Relaxed surfaces of Hf6Zr3N (Cmc21)

Miller indices refer to the conventional cell with roughly a = 9.7 Å, b = 16.7 Å, c = 5.1 Å. A slab's termination, or an adsorbate's site, needn't be the most stable one. Unless it was free, the lattice is the bulk crystal's, which may come from another functional.

A (331) slab (36 Hf, 6 N and 18 Zr atoms), relaxed in r2SCAN with the first 39 atoms held:
60
Lattice="9.6735 0 0 4.7853 17.5072 0 0 0 21.3793" pbc="T T F"
Zr 10.38 15.956 6.334
Zr 3.93 4.301 6.391
Hf 7.187 4.298 6.396
Hf 10.394 4.298 6.449
N 7.134 8.561 6.388
Hf 5.576 10.076 6.443
Hf 8.72 10.073 6.419
Zr 11.973 10.138 6.388
Hf 13.561 15.946 6.397
Hf 7.127 15.988 6.38
Zr 8.711 6.962 6.709
Zr 7.157 12.769 6.739
Zr 0.776 1.082 6.759
Hf 3.959 1.063 6.771
Hf 7.187 1.083 6.755
Hf 2.373 6.937 6.775
Hf 5.629 6.961 6.78
Hf 3.87 12.757 6.792
Hf 10.446 12.767 6.775
N 11.988 16.618 7.71
Hf 2.344 2.954 8.744
Hf 7.174 8.763 8.708
Hf 5.568 14.58 8.742
Hf 8.734 14.572 8.747
Zr 11.972 14.607 8.728
Zr 5.58 2.918 8.762
Hf 8.776 2.929 8.757
Zr 3.918 8.783 8.77
Hf 10.4 8.78 8.763
N 7.147 13.033 8.957
Zr 10.438 5.658 9.15
Hf 5.58 11.472 9.141
Zr 8.776 11.47 9.129
Hf 10.407 17.285 9.123
Hf 13.574 17.285 9.131
Hf 3.956 5.649 9.151
Hf 7.182 5.594 9.166
Hf 12.012 11.475 9.169
Zr 7.169 17.287 9.163
N 7.201 3.6 10.191
Hf 0.821 1.6 11.107
Hf 2.33 7.499 11.147
Hf 7.183 13.399 11.111
Hf 3.871 1.574 11.15
Zr 7.206 1.584 11.184
Zr 5.549 7.395 11.219
Hf 8.817 7.415 11.159
Zr 3.913 13.316 11.21
Hf 10.402 13.313 11.156
N 2.331 0.047 11.548
Hf 5.614 4.239 11.49
Zr 2.38 4.295 11.481
Hf 8.776 4.26 11.489
Hf 3.929 10.151 11.453
Zr 10.465 10.163 11.474
Hf 12.016 15.882 11.543
Hf 5.57 16.018 11.476
Zr 8.762 15.995 11.515
Hf 7.174 10.286 11.636
N 7.216 8.347 11.981

A (331) slab (36 Hf, 6 N and 18 Zr atoms), relaxed in r2SCAN with the first 21 atoms held:
60
Lattice="9.6735 0 0 4.7853 17.5072 0 0 0 21.3793" pbc="T T F"
N 7.215 8.348 6.899
Hf 7.173 10.287 7.242
N 2.332 0.047 7.332
Hf 12.016 15.887 7.336
Hf 5.621 4.238 7.392
Zr 2.382 4.296 7.398
Hf 8.777 4.26 7.39
Hf 3.927 10.153 7.427
Zr 10.464 10.163 7.406
Hf 5.57 16.019 7.403
Zr 8.762 15.995 7.365
Hf 3.872 1.575 7.73
Zr 7.207 1.594 7.699
Zr 5.549 7.394 7.659
Hf 8.816 7.415 7.72
Hf 2.329 7.499 7.733
Zr 3.913 13.317 7.669
Hf 10.402 13.314 7.723
Hf 0.821 1.601 7.774
Hf 7.183 13.4 7.768
N 7.209 3.615 8.708
Hf 3.943 5.587 9.69
Hf 7.199 5.63 9.667
Zr 10.476 5.583 9.669
Hf 12.007 11.439 9.714
Hf 5.581 11.476 9.669
Zr 8.766 11.463 9.679
Zr 7.172 17.27 9.738
Hf 10.41 17.277 9.703
Hf 13.576 17.284 9.71
N 7.139 13.061 9.918
Hf 7.145 8.762 10.102
Zr 11.971 14.621 10.12
Zr 5.591 2.949 10.165
Hf 8.762 2.931 10.166
Hf 2.346 2.958 10.185
Zr 3.903 8.801 10.151
Hf 10.377 8.79 10.153
Hf 5.555 14.613 10.176
Hf 8.719 14.612 10.187
N 11.984 16.627 11.145
Hf 3.953 1.038 12.112
Zr 0.777 1.063 12.13
Hf 7.18 1.078 12.112
Hf 2.378 6.914 12.085
Hf 5.625 6.959 12.051
Zr 8.701 6.969 12.128
Hf 3.855 12.748 12.059
Zr 7.146 12.752 12.116
Hf 10.443 12.761 12.071
Hf 10.382 4.311 12.433
N 7.12 8.562 12.445
Hf 5.57 10.081 12.398
Hf 8.691 10.082 12.419
Zr 3.923 4.307 12.506
Hf 7.187 4.32 12.474
Zr 11.953 10.134 12.516
Hf 13.543 15.949 12.466
Hf 7.114 15.98 12.537
Zr 10.384 15.961 12.524

A (331) slab with H added as an adsorbate (1 H, 36 Hf, 6 N and 18 Zr atoms), relaxed in r2SCAN with the first 21 atoms held:
61
Lattice="9.6735 0 0 4.7853 17.5072 0 0 0 21.3793" pbc="T T F"
N 7.215 8.348 6.899
Hf 7.173 10.287 7.242
N 2.332 0.047 7.332
Hf 12.016 15.887 7.336
Hf 5.621 4.238 7.392
Zr 2.382 4.296 7.398
Hf 8.777 4.26 7.39
Hf 3.927 10.153 7.427
Zr 10.464 10.163 7.406
Hf 5.57 16.019 7.403
Zr 8.762 15.995 7.365
Hf 3.872 1.575 7.73
Zr 7.207 1.594 7.699
Zr 5.549 7.394 7.659
Hf 8.816 7.415 7.72
Hf 2.329 7.499 7.733
Zr 3.913 13.317 7.669
Hf 10.402 13.314 7.723
Hf 0.821 1.601 7.774
Hf 7.183 13.4 7.768
N 7.209 3.615 8.708
Hf 3.943 5.587 9.692
Hf 7.195 5.631 9.668
Zr 10.476 5.577 9.673
Hf 12.005 11.433 9.715
Hf 5.575 11.486 9.656
Zr 8.758 11.461 9.696
Zr 7.179 17.274 9.74
Hf 10.411 17.274 9.704
Hf 13.575 17.286 9.71
N 7.139 13.067 9.915
Zr 3.928 8.8 10.141
Hf 7.163 8.768 10.1
Zr 11.976 14.619 10.116
Zr 5.591 2.942 10.162
Hf 8.762 2.933 10.168
Hf 2.349 2.956 10.188
Hf 10.391 8.787 10.153
Hf 5.559 14.626 10.173
Hf 8.717 14.613 10.188
N 11.984 16.623 11.145
Hf 3.853 12.74 12.045
Hf 3.954 1.035 12.114
Zr 0.782 1.054 12.127
Hf 7.18 1.073 12.115
Hf 2.377 6.907 12.086
Hf 5.637 6.982 12.052
Zr 8.714 6.966 12.125
Hf 10.436 12.739 12.089
Zr 7.094 12.766 12.107
Hf 10.391 4.302 12.441
N 7.146 8.572 12.446
Hf 5.603 10.107 12.392
Hf 8.73 10.06 12.437
Zr 3.935 4.304 12.5
Hf 7.188 4.325 12.472
Zr 11.981 10.103 12.517
Zr 10.388 15.941 12.524
Hf 13.542 15.94 12.463
Hf 7.122 15.977 12.542
H 10.304 11.072 13.389

A (331) slab with H added as an adsorbate (1 H, 36 Hf, 6 N and 18 Zr atoms), relaxed in r2SCAN with the first 39 atoms held:
61
Lattice="9.6735 0 0 4.7853 17.5072 0 0 0 21.3793" pbc="T T F"
Zr 10.38 15.956 6.334
Zr 3.93 4.301 6.391
Hf 7.187 4.298 6.396
Hf 10.394 4.298 6.449
N 7.134 8.561 6.388
Hf 5.576 10.076 6.443
Hf 8.72 10.073 6.419
Zr 11.973 10.138 6.388
Hf 13.561 15.946 6.397
Hf 7.127 15.988 6.38
Zr 8.711 6.962 6.709
Zr 7.157 12.769 6.739
Zr 0.776 1.082 6.759
Hf 3.959 1.063 6.771
Hf 7.187 1.083 6.755
Hf 2.373 6.937 6.775
Hf 5.629 6.961 6.78
Hf 3.87 12.757 6.792
Hf 10.446 12.767 6.775
N 11.988 16.618 7.71
Hf 2.344 2.954 8.744
Hf 7.174 8.763 8.708
Hf 5.568 14.58 8.742
Hf 8.734 14.572 8.747
Zr 11.972 14.607 8.728
Zr 5.58 2.918 8.762
Hf 8.776 2.929 8.757
Zr 3.918 8.783 8.77
Hf 10.4 8.78 8.763
N 7.147 13.033 8.957
Zr 10.438 5.658 9.15
Hf 5.58 11.472 9.141
Zr 8.776 11.47 9.129
Hf 10.407 17.285 9.123
Hf 13.574 17.285 9.131
Hf 3.956 5.649 9.151
Hf 7.182 5.594 9.166
Hf 12.012 11.475 9.169
Zr 7.169 17.287 9.163
N 7.202 3.603 10.19
Hf 0.818 1.594 11.107
Hf 3.872 1.577 11.147
Hf 2.331 7.503 11.146
Hf 7.205 13.396 11.121
Zr 7.209 1.595 11.186
Zr 5.54 7.393 11.212
Hf 8.82 7.417 11.155
Zr 3.927 13.299 11.239
Hf 10.34 13.329 11.208
Hf 3.924 10.157 11.45
N 2.339 0.035 11.543
Hf 5.614 4.24 11.492
Zr 2.38 4.294 11.485
Hf 8.778 4.261 11.491
Zr 10.463 10.188 11.468
Hf 12.026 15.884 11.509
Hf 5.554 16.01 11.462
Zr 8.723 15.962 11.548
Hf 7.17 10.295 11.634
N 7.21 8.352 11.948
H 8.767 14.016 12.37

A (331) slab with H added as an adsorbate (1 H, 36 Hf, 6 N and 18 Zr atoms), relaxed in r2SCAN with the first 39 atoms held:
61
Lattice="9.6735 0 0 4.7853 17.5072 0 0 0 21.3793" pbc="T T F"
Zr 10.38 15.956 6.334
Zr 3.93 4.301 6.391
Hf 7.187 4.298 6.396
Hf 10.394 4.298 6.449
N 7.134 8.561 6.388
Hf 5.576 10.076 6.443
Hf 8.72 10.073 6.419
Zr 11.973 10.138 6.388
Hf 13.561 15.946 6.397
Hf 7.127 15.988 6.38
Zr 8.711 6.962 6.709
Zr 7.157 12.769 6.739
Zr 0.776 1.082 6.759
Hf 3.959 1.063 6.771
Hf 7.187 1.083 6.755
Hf 2.373 6.937 6.775
Hf 5.629 6.961 6.78
Hf 3.87 12.757 6.792
Hf 10.446 12.767 6.775
N 11.988 16.618 7.71
Hf 2.344 2.954 8.744
Hf 7.174 8.763 8.708
Hf 5.568 14.58 8.742
Hf 8.734 14.572 8.747
Zr 11.972 14.607 8.728
Zr 5.58 2.918 8.762
Hf 8.776 2.929 8.757
Zr 3.918 8.783 8.77
Hf 10.4 8.78 8.763
N 7.147 13.033 8.957
Zr 10.438 5.658 9.15
Hf 5.58 11.472 9.141
Zr 8.776 11.47 9.129
Hf 10.407 17.285 9.123
Hf 13.574 17.285 9.131
Hf 3.956 5.649 9.151
Hf 7.182 5.594 9.166
Hf 12.012 11.475 9.169
Zr 7.169 17.287 9.163
N 7.203 3.614 10.197
N 7.168 8.091 10.759
Hf 0.822 1.596 11.108
Hf 2.336 7.514 11.118
Hf 7.193 13.346 11.106
Hf 10.423 13.303 11.148
Hf 3.874 1.56 11.151
Zr 7.211 1.59 11.184
Hf 9.031 7.436 11.164
Zr 3.897 13.332 11.206
Zr 5.313 7.383 11.282
Hf 7.152 10.088 11.423
N 2.329 0.031 11.546
Hf 5.616 4.224 11.509
Zr 2.398 4.299 11.49
Hf 8.786 4.255 11.498
Hf 3.958 10.137 11.493
Hf 12.011 15.887 11.545
Hf 5.569 16.007 11.474
Zr 8.756 15.976 11.514
Zr 10.423 10.117 11.553
H 5.548 9.256 12.45

A (331) slab with N added as an adsorbate (36 Hf, 7 N and 18 Zr atoms), relaxed in r2SCAN with the first 21 atoms held:
61
Lattice="9.6735 0 0 4.7853 17.5072 0 0 0 21.3793" pbc="T T F"
N 7.215 8.348 6.899
Hf 7.173 10.287 7.242
N 2.332 0.047 7.332
Hf 12.016 15.887 7.336
Hf 5.621 4.238 7.392
Zr 2.382 4.296 7.398
Hf 8.777 4.26 7.39
Hf 3.927 10.153 7.427
Zr 10.464 10.163 7.406
Hf 5.57 16.019 7.403
Zr 8.762 15.995 7.365
Hf 3.872 1.575 7.73
Zr 7.207 1.594 7.699
Zr 5.549 7.394 7.659
Hf 8.816 7.415 7.72
Hf 2.329 7.499 7.733
Zr 3.913 13.317 7.669
Hf 10.402 13.314 7.723
Hf 0.821 1.601 7.774
Hf 7.183 13.4 7.768
N 7.209 3.615 8.708
Hf 3.94 5.572 9.683
Hf 7.188 5.617 9.68
Zr 10.471 5.587 9.683
Hf 12.014 11.439 9.711
Hf 5.581 11.472 9.67
Zr 8.76 11.461 9.681
Zr 7.182 17.286 9.748
Hf 10.413 17.261 9.707
Hf 13.58 17.295 9.729
N 7.136 13.062 9.916
Zr 5.622 2.902 10.138
Hf 7.143 8.749 10.101
Zr 11.979 14.623 10.124
Hf 8.771 2.934 10.172
Hf 2.334 2.964 10.176
Zr 3.898 8.794 10.15
Hf 10.375 8.798 10.152
Hf 5.556 14.617 10.172
Hf 8.714 14.611 10.186
N 11.991 16.629 11.165
Hf 7.097 1.104 12.132
Hf 2.334 6.935 12.086
Hf 5.627 6.953 12.064
Zr 8.724 6.969 12.119
Hf 3.858 12.758 12.057
Zr 7.143 12.753 12.115
Hf 10.439 12.755 12.065
Zr 0.776 1.091 12.172
Hf 4.054 1.117 12.178
Hf 10.395 4.318 12.448
N 7.117 8.553 12.445
Hf 5.568 10.078 12.393
Hf 8.682 10.078 12.418
N 5.576 2.68 12.533
Zr 3.982 4.242 12.493
Hf 7.137 4.241 12.481
Zr 11.956 10.142 12.514
Zr 10.379 15.941 12.52
Hf 7.121 15.996 12.525
Hf 13.551 15.957 12.472

A (331) slab with N added as an adsorbate (36 Hf, 7 N and 18 Zr atoms), relaxed in r2SCAN with the first 21 atoms held:
61
Lattice="9.6735 0 0 4.7853 17.5072 0 0 0 21.3793" pbc="T T F"
N 7.215 8.348 6.899
Hf 7.173 10.287 7.242
N 2.332 0.047 7.332
Hf 12.016 15.887 7.336
Hf 5.621 4.238 7.392
Zr 2.382 4.296 7.398
Hf 8.777 4.26 7.39
Hf 3.927 10.153 7.427
Zr 10.464 10.163 7.406
Hf 5.57 16.019 7.403
Zr 8.762 15.995 7.365
Hf 3.872 1.575 7.73
Zr 7.207 1.594 7.699
Zr 5.549 7.394 7.659
Hf 8.816 7.415 7.72
Hf 2.329 7.499 7.733
Zr 3.913 13.317 7.669
Hf 10.402 13.314 7.723
Hf 0.821 1.601 7.774
Hf 7.183 13.4 7.768
N 7.209 3.615 8.708
Hf 3.943 5.586 9.69
Hf 7.204 5.626 9.67
Zr 10.483 5.579 9.666
Hf 5.592 11.449 9.67
Hf 12.015 11.439 9.723
Zr 8.769 11.461 9.714
Zr 7.17 17.261 9.745
Hf 10.396 17.292 9.712
Hf 13.567 17.271 9.716
N 7.129 13.061 9.926
Hf 7.157 8.754 10.107
Hf 10.382 8.785 10.148
Hf 5.52 14.585 10.142
Zr 11.939 14.625 10.126
Hf 2.352 2.948 10.186
Hf 8.761 2.921 10.168
Zr 5.59 2.955 10.176
Zr 3.898 8.798 10.16
Hf 8.71 14.621 10.177
N 11.962 16.636 11.156
Zr 0.765 1.062 12.109
Hf 3.953 1.053 12.117
Hf 7.175 1.074 12.123
Hf 2.384 6.909 12.095
Hf 5.632 6.951 12.055
Zr 8.705 6.961 12.142
Hf 3.962 12.781 12.109
Zr 7.1 12.799 12.12
Hf 10.449 12.764 12.113
Hf 10.382 4.301 12.427
Hf 5.586 10.074 12.395
Hf 8.711 10.063 12.429
Hf 13.541 15.87 12.441
Zr 3.917 4.311 12.508
Hf 7.19 4.318 12.48
N 7.131 8.548 12.454
Zr 11.965 10.127 12.506
N 5.482 14.375 12.497
Hf 7.028 15.912 12.535
Zr 10.35 15.973 12.526

A (331) slab with N added as an adsorbate (36 Hf, 7 N and 18 Zr atoms), relaxed in r2SCAN with the first 39 atoms held:
61
Lattice="9.6735 0 0 4.7853 17.5072 0 0 0 21.3793" pbc="T T F"
Zr 10.38 15.956 6.334
Zr 3.93 4.301 6.391
Hf 7.187 4.298 6.396
Hf 10.394 4.298 6.449
N 7.134 8.561 6.388
Hf 5.576 10.076 6.443
Hf 8.72 10.073 6.419
Zr 11.973 10.138 6.388
Hf 13.561 15.946 6.397
Hf 7.127 15.988 6.38
Zr 8.711 6.962 6.709
Zr 7.157 12.769 6.739
Zr 0.776 1.082 6.759
Hf 3.959 1.063 6.771
Hf 7.187 1.083 6.755
Hf 2.373 6.937 6.775
Hf 5.629 6.961 6.78
Hf 3.87 12.757 6.792
Hf 10.446 12.767 6.775
N 11.988 16.618 7.71
Hf 2.344 2.954 8.744
Hf 7.174 8.763 8.708
Hf 5.568 14.58 8.742
Hf 8.734 14.572 8.747
Zr 11.972 14.607 8.728
Zr 5.58 2.918 8.762
Hf 8.776 2.929 8.757
Zr 3.918 8.783 8.77
Hf 10.4 8.78 8.763
N 7.147 13.033 8.957
Zr 10.438 5.658 9.15
Hf 5.58 11.472 9.141
Zr 8.776 11.47 9.129
Hf 10.407 17.285 9.123
Hf 13.574 17.285 9.131
Hf 3.956 5.649 9.151
Hf 7.182 5.594 9.166
Hf 12.012 11.475 9.169
Zr 7.169 17.287 9.163
N 7.202 3.612 10.198
N 7.191 8.126 10.786
Hf 0.815 1.582 11.109
Hf 2.345 7.489 11.112
Hf 7.216 13.279 11.12
Hf 3.87 1.558 11.152
Zr 7.201 1.594 11.186
Zr 5.316 7.442 11.237
Hf 9.034 7.436 11.177
Zr 3.89 13.324 11.234
Hf 10.305 13.258 11.2
Hf 7.262 10.135 11.45
N 2.327 0.025 11.548
Hf 5.607 4.234 11.5
Hf 8.785 4.245 11.498
Zr 2.38 4.273 11.495
Hf 3.965 10.137 11.498
Zr 10.393 10.175 11.54
N 8.739 11.756 11.536
Hf 12.009 15.888 11.53
Hf 5.56 16.003 11.47
Zr 8.75 15.98 11.496

A (331) slab (36 Hf, 6 N and 18 Zr atoms), relaxed in r2SCAN with the first 39 atoms held:
60
Lattice="9.6735 0 0 4.7853 17.5072 0 0 0 21.3793" pbc="T T F"
Zr 10.38 15.956 6.334
Zr 3.93 4.301 6.391
Hf 7.187 4.298 6.396
Hf 10.394 4.298 6.449
N 7.134 8.561 6.388
Hf 5.576 10.076 6.443
Hf 8.72 10.073 6.419
Zr 11.973 10.138 6.388
Hf 13.561 15.946 6.397
Hf 7.127 15.988 6.38
Zr 8.711 6.962 6.709
Zr 7.157 12.769 6.739
Zr 0.776 1.082 6.759
Hf 3.959 1.063 6.771
Hf 7.187 1.083 6.755
Hf 2.373 6.937 6.775
Hf 5.629 6.961 6.78
Hf 3.87 12.757 6.792
Hf 10.446 12.767 6.775
N 11.988 16.618 7.71
Hf 2.344 2.954 8.744
Hf 7.174 8.763 8.708
Hf 5.568 14.58 8.742
Hf 8.734 14.572 8.747
Zr 11.972 14.607 8.728
Zr 5.58 2.918 8.762
Hf 8.776 2.929 8.757
Zr 3.918 8.783 8.77
Hf 10.4 8.78 8.763
N 7.147 13.033 8.957
Zr 10.438 5.658 9.15
Hf 5.58 11.472 9.141
Zr 8.776 11.47 9.129
Hf 10.407 17.285 9.123
Hf 13.574 17.285 9.131
Hf 3.956 5.649 9.151
Hf 7.182 5.594 9.166
Hf 12.012 11.475 9.169
Zr 7.169 17.287 9.163
N 7.201 3.613 10.199
N 7.181 8.149 10.801
Hf 0.819 1.59 11.108
Hf 2.336 7.509 11.108
Hf 10.417 13.31 11.15
Hf 7.189 13.361 11.106
Hf 3.872 1.562 11.151
Zr 7.204 1.592 11.183
Zr 5.306 7.435 11.233
Hf 9.03 7.434 11.167
Zr 3.899 13.328 11.203
Hf 7.172 10.119 11.437
Hf 5.608 4.236 11.5
Zr 2.381 4.287 11.494
Hf 8.787 4.25 11.498
Hf 3.959 10.133 11.5
Zr 10.448 10.122 11.546
Hf 12.012 15.887 11.543
Hf 5.57 16.005 11.472
Zr 8.759 15.98 11.514
N 2.329 0.031 11.551

A (331) slab with CO added as an adsorbate (1 C, 36 Hf, 6 N, 1 O and 18 Zr atoms), relaxed in r2SCAN with the first 21 atoms held:
62
Lattice="9.6735 0 0 4.7853 17.5072 0 0 0 21.3793" pbc="T T F"
N 7.215 8.348 6.899
Hf 7.173 10.287 7.242
N 2.332 0.047 7.332
Hf 12.016 15.887 7.336
Hf 5.621 4.238 7.392
Zr 2.382 4.296 7.398
Hf 8.777 4.26 7.39
Hf 3.927 10.153 7.427
Zr 10.464 10.163 7.406
Hf 5.57 16.019 7.403
Zr 8.762 15.995 7.365
Hf 3.872 1.575 7.73
Zr 7.207 1.594 7.699
Zr 5.549 7.394 7.659
Hf 8.816 7.415 7.72
Hf 2.329 7.499 7.733
Zr 3.913 13.317 7.669
Hf 10.402 13.314 7.723
Hf 0.821 1.601 7.774
Hf 7.183 13.4 7.768
N 7.209 3.615 8.708
Hf 3.944 5.577 9.687
Hf 7.2 5.626 9.679
Zr 10.473 5.598 9.664
Hf 12.014 11.436 9.71
Hf 5.585 11.473 9.666
Zr 8.761 11.469 9.675
Hf 10.426 17.249 9.694
Zr 7.163 17.268 9.738
Hf 13.565 17.292 9.722
N 7.134 13.065 9.915
Zr 3.903 8.805 10.144
Hf 7.141 8.752 10.1
Hf 10.374 8.816 10.148
Zr 11.973 14.6 10.107
Zr 5.632 2.919 10.183
Hf 8.77 2.921 10.179
Hf 2.332 2.958 10.177
Hf 5.547 14.61 10.166
Hf 8.707 14.616 10.185
N 11.989 16.592 11.154
Hf 5.612 6.997 12.04
Hf 3.98 1.05 12.14
Zr 0.815 1.071 12.136
Hf 2.349 6.965 12.074
Zr 8.734 7.02 12.132
Hf 10.439 12.75 12.061
Hf 3.856 12.757 12.054
Zr 7.143 12.766 12.115
Hf 7.088 1.068 12.216
Hf 10.388 4.372 12.399
N 7.116 8.584 12.444
Hf 5.566 10.097 12.388
Hf 8.681 10.103 12.411
Zr 3.908 4.3 12.545
Hf 7.174 4.251 12.544
Zr 11.953 10.145 12.523
Zr 10.369 15.909 12.504
Hf 13.534 15.931 12.459
Hf 7.09 15.969 12.54
C 5.447 2.672 12.669
O 6.633 2.585 13.605

A (331) slab with CO added as an adsorbate (1 C, 36 Hf, 6 N, 1 O and 18 Zr atoms), relaxed in r2SCAN with the first 21 atoms held:
62
Lattice="9.6735 0 0 4.7853 17.5072 0 0 0 21.3793" pbc="T T F"
N 7.215 8.348 6.899
Hf 7.173 10.287 7.242
N 2.332 0.047 7.332
Hf 12.016 15.887 7.336
Hf 5.621 4.238 7.392
Zr 2.382 4.296 7.398
Hf 8.777 4.26 7.39
Hf 3.927 10.153 7.427
Zr 10.464 10.163 7.406
Hf 5.57 16.019 7.403
Zr 8.762 15.995 7.365
Hf 3.872 1.575 7.73
Zr 7.207 1.594 7.699
Zr 5.549 7.394 7.659
Hf 8.816 7.415 7.72
Hf 2.329 7.499 7.733
Zr 3.913 13.317 7.669
Hf 10.402 13.314 7.723
Hf 0.821 1.601 7.774
Hf 7.183 13.4 7.768
N 7.209 3.615 8.708
Hf 3.94 5.589 9.687
Hf 7.206 5.626 9.666
Zr 10.485 5.586 9.662
Hf 5.598 11.433 9.658
Hf 12.007 11.426 9.709
Zr 8.754 11.451 9.707
Zr 7.18 17.263 9.738
Hf 10.401 17.29 9.695
Hf 13.577 17.282 9.722
N 7.128 13.048 9.945
Hf 7.142 8.746 10.099
Hf 10.369 8.779 10.142
Zr 11.947 14.625 10.14
Hf 8.76 2.927 10.159
Hf 2.344 2.953 10.184
Zr 5.582 2.97 10.161
Zr 3.89 8.795 10.157
Hf 5.544 14.581 10.202
Hf 8.712 14.608 10.199
N 11.965 16.649 11.14
Zr 0.736 1.127 12.101
Hf 3.974 1.099 12.111
Hf 7.166 1.099 12.108
Hf 2.381 6.912 12.089
Hf 5.628 6.929 12.052
Zr 8.702 6.949 12.141
Hf 3.896 12.717 12.068
Hf 10.475 12.733 12.078
Zr 7.091 12.764 12.189
Hf 10.376 4.319 12.428
N 7.121 8.521 12.449
Hf 5.565 10.029 12.371
Hf 8.692 10.037 12.415
Zr 3.91 4.311 12.511
Hf 7.188 4.312 12.484
Zr 11.926 10.094 12.525
Hf 13.488 15.921 12.495
Zr 10.341 16.008 12.504
C 5.378 14.325 12.645
Hf 7.031 15.94 12.6
O 6.531 14.235 13.618

A (331) slab with CO added as an adsorbate (1 C, 36 Hf, 6 N, 1 O and 18 Zr atoms), relaxed in r2SCAN with the first 39 atoms held:
62
Lattice="9.6735 0 0 4.7853 17.5072 0 0 0 21.3793" pbc="T T F"
Zr 10.38 15.956 6.334
Zr 3.93 4.301 6.391
Hf 7.187 4.298 6.396
Hf 10.394 4.298 6.449
N 7.134 8.561 6.388
Hf 5.576 10.076 6.443
Hf 8.72 10.073 6.419
Zr 11.973 10.138 6.388
Hf 13.561 15.946 6.397
Hf 7.127 15.988 6.38
Zr 8.711 6.962 6.709
Zr 7.157 12.769 6.739
Zr 0.776 1.082 6.759
Hf 3.959 1.063 6.771
Hf 7.187 1.083 6.755
Hf 2.373 6.937 6.775
Hf 5.629 6.961 6.78
Hf 3.87 12.757 6.792
Hf 10.446 12.767 6.775
N 11.988 16.618 7.71
Hf 2.344 2.954 8.744
Hf 7.174 8.763 8.708
Hf 5.568 14.58 8.742
Hf 8.734 14.572 8.747
Zr 11.972 14.607 8.728
Zr 5.58 2.918 8.762
Hf 8.776 2.929 8.757
Zr 3.918 8.783 8.77
Hf 10.4 8.78 8.763
N 7.147 13.033 8.957
Zr 10.438 5.658 9.15
Hf 5.58 11.472 9.141
Zr 8.776 11.47 9.129
Hf 10.407 17.285 9.123
Hf 13.574 17.285 9.131
Hf 3.956 5.649 9.151
Hf 7.182 5.594 9.166
Hf 12.012 11.475 9.169
Zr 7.169 17.287 9.163
N 7.201 3.614 10.194
N 7.169 8.061 10.759
Hf 0.813 1.59 11.103
Hf 3.868 1.571 11.149
Hf 2.35 7.442 11.102
Hf 7.164 13.307 11.12
Zr 7.196 1.597 11.186
Zr 5.288 7.414 11.248
Hf 9 7.366 11.171
Zr 3.912 13.353 11.198
Hf 10.34 13.313 11.266
N 2.324 0.047 11.549
Hf 5.611 4.234 11.506
Hf 8.787 4.231 11.501
Zr 2.383 4.273 11.499
Hf 3.941 10.1 11.475
Hf 7.148 10.083 11.455
Hf 12.017 15.922 11.529
Hf 5.559 16.027 11.481
Zr 8.754 16.019 11.483
Zr 10.374 10.152 11.567
C 8.63 11.73 11.714
O 9.809 11.878 12.627

A (331) slab (48 Hf, 8 N and 24 Zr atoms), relaxed in r2SCAN with the first 40 atoms held:
80
Lattice="9.6735 0 0 4.7853 17.5072 0 0 0 23.8374" pbc="T T F"
Zr 5.58 2.918 10.012
Hf 8.776 2.929 10.007
Hf 2.344 2.954 9.994
Zr 3.918 8.783 10.02
Hf 7.174 8.763 9.958
Hf 10.4 8.78 10.013
Hf 5.568 14.58 9.992
Hf 8.734 14.572 9.997
Zr 11.972 14.607 9.978
N 7.147 13.033 10.207
Hf 3.956 5.649 10.401
Hf 7.182 5.594 10.416
Zr 10.438 5.658 10.4
Hf 5.58 11.472 10.391
Zr 8.776 11.47 10.379
Hf 12.012 11.475 10.419
Zr 7.169 17.287 10.413
Hf 10.407 17.285 10.373
Hf 13.574 17.285 10.381
N 7.209 3.615 11.421
Zr 7.187 1.59 12.436
Hf 7.174 13.253 12.416
Hf 0.782 1.563 12.45
Hf 3.949 1.555 12.455
Hf 2.344 7.444 12.452
Zr 5.58 7.408 12.47
Hf 8.776 7.419 12.465
Zr 3.918 13.273 12.478
Hf 10.4 13.27 12.471
N 2.361 0.016 12.665
Hf 5.622 4.267 12.831
Hf 8.788 4.267 12.84
Hf 5.58 15.962 12.849
Zr 8.776 15.96 12.837
Zr 2.384 4.27 12.871
Hf 3.956 10.139 12.859
Hf 7.182 10.084 12.874
Zr 10.438 10.148 12.858
Hf 12.012 15.965 12.877
N 7.209 8.105 13.879
Zr 3.938 4.276 7.643
N 7.136 8.544 7.639
Zr 11.977 10.114 7.647
Zr 10.389 15.942 7.6
Hf 7.13 15.97 7.62
Hf 7.191 4.281 7.651
Hf 10.394 4.266 7.706
Hf 5.577 10.064 7.67
Hf 8.729 10.059 7.654
Hf 13.566 15.933 7.663
Hf 3.96 1.045 8.04
Zr 0.783 1.055 8.02
Hf 7.19 1.074 8.018
Zr 8.716 6.945 7.992
Zr 7.157 12.748 7.991
Hf 2.372 6.894 8.055
Hf 5.625 6.947 8.055
Hf 3.875 12.732 8.082
Hf 10.449 12.744 8.059
N 11.992 16.611 8.986
Hf 5.629 0.328 14.823
Hf 2.392 0.398 14.822
Hf 3.867 6.091 14.84
Hf 10.497 6.117 14.802
Hf 12.006 12.024 14.818
Zr 8.782 0.34 14.863
Zr 7.21 6.088 14.879
Zr 5.541 11.892 14.911
Hf 8.821 11.915 14.851
Hf 13.618 14.676 15.144
Zr 3.968 2.996 15.232
Hf 10.46 3.019 15.19
N 2.331 4.562 15.239
Hf 5.624 8.741 15.198
Hf 8.773 8.76 15.2
Zr 12.056 8.82 15.191
Zr 10.46 14.682 15.178
Hf 7.226 2.892 15.26
Hf 7.174 14.792 15.334
N 7.212 12.847 15.659
